Relaxed surfaces of MoTiC2 (C2/m)

Miller indices refer to the conventional cell with roughly a = 10.2 Å, b = 3.1 Å, c = 5.3 Å, beta = 100.0°. A slab's termination, or an adsorbate's site, needn't be the most stable one. Unless it was free, the lattice is the bulk crystal's, which may come from another functional.

A (31-1) slab (20 C, 10 Mo and 10 Ti atoms), relaxed in r2SCAN:
40
Lattice="6.1306 0 0 3.0726 6.1365 0 0 0 23.4469" pbc="T T F"
C 0.762 0.773 7.323
C 6.924 3.845 7.296
C 3.842 0.771 7.383
C 3.87 3.828 7.384
Ti 5.364 5.374 7.447
Ti 2.329 2.285 7.495
Mo 8.418 5.356 7.549
Mo 5.401 2.339 7.556
C 2.318 2.307 9.543
C 5.36 2.293 9.546
C 8.433 5.377 9.515
Mo 0.896 0.708 9.551
Ti 3.829 0.756 9.578
Ti 3.804 3.829 9.601
Mo 6.789 3.907 9.557
C 5.37 5.366 9.56
C 0.762 0.761 11.723
C 3.828 0.761 11.723
Mo 2.316 2.213 11.719
Ti 5.383 2.31 11.681
C 3.83 3.834 11.732
C 6.898 3.824 11.715
Mo 8.412 5.445 11.728
Ti 5.345 5.348 11.766
Ti 6.924 3.829 13.846
Mo 0.629 0.814 13.896
Ti 3.827 0.765 13.869
C 2.295 2.281 13.932
C 5.358 2.292 13.886
Mo 3.939 3.751 13.89
C 5.368 5.365 13.901
C 8.41 5.351 13.904
Mo 2.31 2.302 15.898
Mo 5.327 5.319 15.891
Ti 5.364 2.284 16
Ti 8.399 5.373 15.952
C 0.762 0.749 16.124
C 3.813 0.751 16.064
C 6.858 3.83 16.063
C 3.804 3.813 16.151

A (101) slab (20 C, 10 Mo and 10 Ti atoms), relaxed in r2SCAN:
40
Lattice="3.0575 0 0 0 12.3185 0 0 0 23.5807" pbc="T T F"
C 1.529 0.056 7.438
C 1.529 3.101 7.413
C 1.529 6.167 7.376
C 1.529 9.259 7.433
Ti 0 7.699 7.538
Ti 0 10.809 7.548
Mo 0 4.635 7.615
Mo 0 1.576 7.659
C 0 1.549 9.629
C 0 4.605 9.635
Mo 1.529 6.14 9.621
C 0 7.706 9.596
Mo 1.529 9.295 9.61
C 0 10.811 9.603
Ti 1.529 3.128 9.673
Ti 1.529 12.269 9.672
C 1.529 0 11.79
Mo 0 1.587 11.783
C 1.529 3.115 11.79
Ti 0 4.62 11.811
C 1.529 6.159 11.79
Ti 0 7.698 11.77
C 1.529 9.203 11.79
Mo 0 10.731 11.798
Ti 1.529 0.049 13.908
C 0 7.713 13.945
Ti 1.529 9.19 13.908
C 0 1.507 13.977
Mo 1.529 3.023 13.971
C 0 4.612 13.985
Mo 1.529 6.178 13.96
C 0 10.769 13.952
Mo 0 10.743 15.922
Ti 0 1.509 16.033
Ti 0 4.62 16.043
Mo 0 7.683 15.966
C 1.529 3.06 16.148
C 1.529 12.262 16.143
C 1.529 6.151 16.205
C 1.529 9.218 16.168
